Relaxed structures: P6/mmm LaCu2(10-10) on P63/mcm Hf5Si3(10-11)

4 cells of LaCu2(10-10) on 1 of Hf5Si3(10-11), with [0001] along [1-210]; the film is strained by +1.9% and +1.7% in the plane and −2.1% along its normal. The learned potential PET-MAD placed the film on the substrate, for up to three pairs of terminations. DFT then relaxed up to 6 Å on each side of the interface, with the rest of the substrate held and the rest of the film rigid, and the same atoms of each slab alone.

The interface (32 Cu, 30 Hf, 16 La and 18 Si atoms), relaxed in r2SCAN+rVV10:
96
Lattice="7.8458 0 0 3.9229 8.7142 0 0 0 40.32" pbc="T T F"
Hf 8.03 5.395 7.295
Si 6.276 7.331 7.572
Hf 2.909 3.691 8.204
Hf 8.661 8.136 8.356
Si 5.504 4.614 8.503
Hf 3.805 6.84 8.46
Si 7.007 0.642 9.138
Hf 1.93 0.699 9.131
Hf 7.842 3.335 9.289
Si 9.386 5.665 9.54
Hf 4.897 2.039 10.15
Hf 6.872 6.366 10.212
Si 2.373 2.779 10.747
Hf 3.935 5.095 10.782
Si 4.729 7.722 11.117
Hf 9.818 7.672 11.248
Hf 7.847 1.648 11.554
Si 6.313 3.927 11.633
Hf 2.922 0.321 12.227
Hf 8.83 4.651 12.249
Si 5.455 1.041 12.843
Hf 3.923 3.358 12.954
Si 3.064 5.978 13.309
Hf 5.865 5.978 13.309
Hf 3.923 8.598 13.663
Si 1.532 2.201 13.775
Hf 6.857 2.954 14.362
Hf 8.814 7.284 14.392
Si 6.293 8.01 15.028
Hf 3.92 1.617 15.06
Hf 1.974 4.282 15.428
Si 4.762 4.242 15.483
Hf 3.88 6.842 15.803
Si 6.318 0.483 15.859
Hf 0.979 1.247 16.461
Hf 6.859 5.537 16.568
Si 9.39 6.279 17.218
Hf 7.905 8.621 17.219
Si 3.054 2.6 17.447
Hf 5.821 2.532 17.521
Si 5.505 7.525 17.862
Hf 3.956 5.136 18.105
Hf 8.793 3.881 18.584
Hf 10.82 8.257 18.573
Si 6.242 4.455 19.429
Hf 1.995 0.933 19.453
Hf 7.765 6.869 19.457
Si 4.874 0.775 19.675
Cu 7.286 2.037 19.747
Cu 3.832 2.966 19.732
Cu 10.161 5.647 20.079
Cu 4.774 7.04 20.077
Cu 7.881 4.846 21.138
Cu 4.407 4.919 21.116
Cu 0.337 0.463 21.41
Cu 3.57 0.542 21.53
La 5.929 2.614 22.302
La 2.065 3.038 22.398
La 9.909 7.274 22.399
La 5.991 7.043 22.747
Cu 4.034 4.966 23.629
Cu 7.954 4.959 23.616
Cu 7.947 0.659 23.788
Cu 3.986 0.644 23.853
Cu 4.035 2.849 24.896
Cu 7.916 2.841 24.88
Cu 3.945 7.138 24.911
Cu 8.034 7.112 24.928
La 2.068 0.634 26.139
La 5.99 0.634 26.139
La 5.99 4.991 26.139
La 9.913 4.991 26.139
Cu 4.029 2.812 27.363
Cu 7.952 2.812 27.363
Cu 4.029 7.17 27.363
Cu 7.952 7.17 27.363
Cu 4.029 0.634 28.548
Cu 7.952 0.634 28.548
Cu 4.029 4.991 28.548
Cu 7.952 4.991 28.548
La 2.062 2.806 29.735
La 5.985 2.806 29.735
La 5.985 7.163 29.735
La 9.908 7.163 29.735
Cu 4.035 0.629 30.995
Cu 7.958 0.629 30.995
Cu 4.035 4.987 30.995
Cu 7.958 4.987 30.995
Cu 4.035 2.806 32.23
Cu 7.958 2.806 32.23
Cu 4.035 7.163 32.23
Cu 7.958 7.163 32.23
La 2.072 0.624 33.122
La 5.995 0.624 33.122
La 5.995 4.981 33.122
La 9.918 4.981 33.122

The strained slab of P6/mmm LaCu2(10-10) alone (32 Cu and 16 La atoms), relaxed in r2SCAN+rVV10:
48
Lattice="7.8458 0 0 3.9229 8.7142 0 0 0 26.88" pbc="T T F"
Cu 8.696 2.823 7.002
Cu 3.404 2.889 6.984
Cu 9.986 4.993 6.983
Cu 3.726 7.064 7.085
Cu 0.285 0.625 8.001
Cu 3.771 0.793 8.112
Cu 4.2 4.927 8.103
Cu 7.9 4.867 8.112
La 6.001 2.684 9.06
La 5.955 7.188 9.24
La 9.871 7.116 9.315
La 2.077 2.907 9.476
Cu 4.041 0.591 10.499
Cu 7.895 0.607 10.465
Cu 4.179 4.97 10.512
Cu 7.774 4.977 10.508
Cu 4.148 2.78 11.676
Cu 7.808 2.782 11.672
Cu 4.027 7.15 11.672
Cu 7.89 7.143 11.685
La 2.046 0.616 12.917
La 5.969 0.616 12.917
La 5.969 4.973 12.917
La 9.891 4.973 12.917
Cu 4.007 2.794 14.141
Cu 7.93 2.794 14.141
Cu 4.007 7.151 14.141
Cu 7.93 7.151 14.141
Cu 4.007 0.616 15.326
Cu 7.93 0.616 15.326
Cu 4.007 4.973 15.326
Cu 7.93 4.973 15.326
La 2.04 2.787 16.514
La 5.963 2.787 16.514
La 5.963 7.144 16.514
La 9.886 7.144 16.514
Cu 4.013 0.611 17.773
Cu 7.936 0.611 17.773
Cu 4.013 4.968 17.773
Cu 7.936 4.968 17.773
Cu 4.013 2.787 19.008
Cu 7.936 2.787 19.008
Cu 4.013 7.144 19.008
Cu 7.936 7.144 19.008
La 2.05 0.605 19.901
La 5.973 0.605 19.901
La 5.973 4.962 19.901
La 9.896 4.962 19.901

The interface (32 Cu, 30 Hf, 16 La and 18 Si atoms), relaxed in r2SCAN+rVV10:
96
Lattice="7.8458 0 0 3.9229 8.7142 0 0 0 40.32" pbc="T T F"
Si 6.973 0.913 7.365
Hf 1.746 0.545 7.656
Hf 7.725 3.494 7.657
Si 9.38 5.567 7.949
Hf 4.889 1.964 8.576
Hf 7.046 6.453 8.777
Si 2.353 2.86 8.89
Hf 4.045 5.163 8.852
Hf 9.903 7.758 9.371
Si 4.783 7.648 9.617
Hf 7.86 1.678 9.859
Si 6.295 3.981 9.877
Hf 2.921 0.349 10.561
Hf 8.817 4.658 10.603
Si 5.458 1.035 11.148
Hf 3.917 3.398 11.182
Si 3.105 6.023 11.505
Hf 5.877 5.96 11.641
Hf 3.911 8.633 11.996
Si 1.542 2.224 12.076
Hf 6.855 2.932 12.646
Hf 8.836 7.316 12.668
Si 6.314 8.047 13.255
Hf 3.923 1.65 13.366
Hf 1.981 4.27 13.721
Si 4.782 4.27 13.721
Hf 3.923 6.89 14.075
Si 6.305 0.503 14.202
Hf 0.983 1.253 14.768
Hf 6.876 5.568 14.79
Si 9.394 6.306 15.424
Hf 7.852 8.636 15.497
Si 3.065 2.57 15.846
Hf 5.863 2.567 15.877
Hf 3.984 5.168 16.234
Si 5.449 7.518 16.271
Hf 10.785 8.255 16.843
Hf 8.836 3.874 16.961
Hf 7.793 6.889 17.614
Si 6.295 4.555 17.726
Hf 1.931 0.875 17.907
Si 4.708 0.745 18.041
Si 10.239 5.844 18.331
Hf 3.887 3.298 18.428
Hf 6.867 2.084 18.947
Hf 4.905 6.647 18.995
Cu 9.873 7.983 19.519
Si 1.403 2.817 19.653
Hf 8.002 5.324 19.888
Cu 7.147 8.141 19.897
Cu 5.566 4.19 20.236
Cu 2.791 4.551 20.389
Cu 3.228 1.899 20.845
Cu 5.679 1.816 21.219
Cu 3.143 6.614 21.289
Cu 6.022 6.32 21.446
La 0.732 0.249 21.817
La 8.305 3.714 22.521
La 8.518 8.091 22.498
La 4.469 4.015 22.763
Cu 2.688 1.705 23.517
Cu 6.401 1.662 23.643
Cu 10.372 6.037 23.598
Cu 6.513 6.086 23.771
Cu 10.538 8.197 24.783
Cu 6.438 8.287 24.776
Cu 2.461 3.853 24.872
Cu 6.53 3.854 24.912
La 4.553 1.672 26.066
La 8.476 1.672 26.066
La 4.553 6.029 26.066
La 8.476 6.029 26.066
Cu 2.592 3.851 27.29
Cu 6.515 3.851 27.29
Cu 6.515 8.208 27.29
Cu 10.438 8.208 27.29
Cu 2.592 1.672 28.475
Cu 6.515 1.672 28.475
Cu 6.515 6.029 28.475
Cu 10.438 6.029 28.475
La 4.548 3.844 29.663
La 8.47 3.844 29.663
La 4.548 8.201 29.663
La 8.47 8.201 29.663
Cu 2.598 1.668 30.922
Cu 6.521 1.668 30.922
Cu 6.521 6.025 30.922
Cu 10.444 6.025 30.922
Cu 2.598 3.844 32.157
Cu 6.52 3.844 32.157
Cu 6.52 8.201 32.157
Cu 10.443 8.201 32.157
La 4.558 1.662 33.05
La 8.481 1.662 33.05
La 4.558 6.019 33.05
La 8.481 6.019 33.05

The interface (32 Cu, 30 Hf, 16 La and 18 Si atoms), relaxed in r2SCAN+rVV10:
96
Lattice="7.8458 0 0 3.9229 8.7142 0 0 0 40.32" pbc="T T F"
Hf 2.992 3.621 7.071
Si 5.459 4.537 7.487
Hf 3.986 6.858 7.469
Si 7.102 0.679 7.948
Hf 1.989 0.719 8.011
Hf 7.868 3.343 8.037
Si 9.421 5.577 8.317
Hf 4.906 2.002 8.95
Hf 6.858 6.407 8.979
Si 2.373 2.799 9.586
Hf 3.924 5.123 9.681
Si 4.753 7.724 9.983
Hf 9.8 7.699 9.96
Hf 7.856 1.657 10.373
Si 6.316 3.942 10.396
Hf 2.929 0.316 11.069
Hf 8.822 4.673 11.061
Si 5.46 1.048 11.661
Hf 3.934 3.37 11.787
Si 3.068 5.991 12.135
Hf 5.873 5.981 12.121
Hf 3.923 8.598 12.484
Si 1.532 2.201 12.595
Hf 6.855 2.932 13.183
Hf 8.836 7.316 13.204
Si 6.314 8.047 13.791
Hf 3.929 1.645 13.911
Si 4.78 4.279 14.246
Hf 1.986 4.264 14.263
Hf 3.925 6.888 14.61
Si 6.313 0.476 14.727
Hf 0.996 1.206 15.306
Hf 6.849 5.599 15.315
Si 9.367 6.349 15.904
Hf 7.853 8.663 16.083
Hf 5.819 2.565 16.323
Si 3.054 2.549 16.422
Hf 3.87 5.152 16.748
Si 5.464 7.454 16.845
Hf 8.767 3.851 17.333
Hf 10.796 8.256 17.441
Si 6.244 4.639 18.037
Hf 7.848 6.812 18.226
Hf 1.877 0.864 18.437
Si 4.788 0.726 18.702
Cu 7.066 2.259 18.672
Hf 4.053 3.336 19.006
Si 10.168 5.459 19.007
Hf 4.793 6.644 19.428
Cu 1.508 3.049 19.982
Cu 9.612 7.474 20.087
Cu 7.003 7.61 20.561
La 7.236 4.771 21.054
La 7.392 0.81 21.299
La 3.486 1.265 21.624
La 3.177 5.202 21.929
Cu 5.398 7.352 22.37
Cu 8.901 7.394 22.449
Cu 9.081 3.018 22.63
Cu 5.418 3.076 22.641
Cu 1.291 0.785 23.784
Cu 5.387 0.851 23.79
Cu 8.867 5.247 23.815
Cu 5.475 5.266 23.798
La 7.201 3.012 25.046
La 11.076 7.415 25.004
La 7.159 7.475 24.97
La 3.253 3.056 25.11
Cu 1.294 0.89 26.244
Cu 5.217 0.89 26.244
Cu 5.217 5.247 26.244
Cu 9.139 5.247 26.244
Cu 5.216 3.069 27.429
Cu 9.139 3.069 27.429
Cu 5.216 7.426 27.429
Cu 9.139 7.426 27.429
La 3.255 0.89 28.653
La 7.178 0.89 28.653
La 3.255 5.247 28.653
La 7.178 5.247 28.653
Cu 5.218 3.07 29.888
Cu 9.141 3.07 29.888
Cu 5.218 7.427 29.888
Cu 9.141 7.427 29.888
Cu 1.295 0.89 31.018
Cu 5.218 0.89 31.018
Cu 5.218 5.247 31.018
Cu 9.141 5.247 31.018
La 3.249 3.059 32.257
La 7.172 3.059 32.257
La 7.172 7.417 32.257
La 11.095 7.417 32.257
Cu 1.285 0.878 33.371
Cu 5.208 0.878 33.371
Cu 5.208 5.235 33.371
Cu 9.13 5.235 33.371

The strained slab of P6/mmm LaCu2(10-10) alone (32 Cu and 16 La atoms), relaxed in r2SCAN+rVV10:
48
Lattice="7.8458 0 0 3.9229 8.7142 0 0 0 26.88" pbc="T T F"
Cu 8.5 3.068 6.842
Cu 5.862 7.396 6.841
Cu 5.851 3.066 6.857
Cu 8.512 7.403 6.857
La 3.26 5.234 7.947
La 7.186 0.741 8.036
La 3.251 1.013 8.035
La 7.183 5.234 8.282
Cu 5.182 3.052 9.162
Cu 9.182 3.056 9.154
Cu 5.184 7.415 9.155
Cu 9.18 7.419 9.162
Cu 1.298 0.879 10.355
Cu 5.219 0.879 10.357
Cu 5.069 5.235 10.374
Cu 9.297 5.237 10.374
La 3.255 3.032 11.604
La 7.189 3.064 11.631
La 7.178 7.413 11.631
La 11.112 7.445 11.604
Cu 1.301 0.885 12.835
Cu 5.224 0.885 12.835
Cu 5.224 5.242 12.835
Cu 9.147 5.242 12.835
Cu 5.224 3.063 14.021
Cu 9.147 3.063 14.021
Cu 5.224 7.42 14.021
Cu 9.147 7.42 14.021
La 3.262 0.885 15.244
La 7.185 0.885 15.244
La 3.262 5.242 15.244
La 7.185 5.242 15.244
Cu 5.225 3.065 16.48
Cu 9.148 3.065 16.48
Cu 5.225 7.422 16.48
Cu 9.148 7.422 16.48
Cu 1.302 0.885 17.609
Cu 5.225 0.885 17.609
Cu 5.225 5.242 17.609
Cu 9.148 5.242 17.609
La 3.257 3.054 18.848
La 7.179 3.054 18.848
La 7.179 7.411 18.848
La 11.102 7.411 18.848
Cu 1.292 0.872 19.963
Cu 5.215 0.872 19.963
Cu 5.215 5.229 19.963
Cu 9.138 5.229 19.963
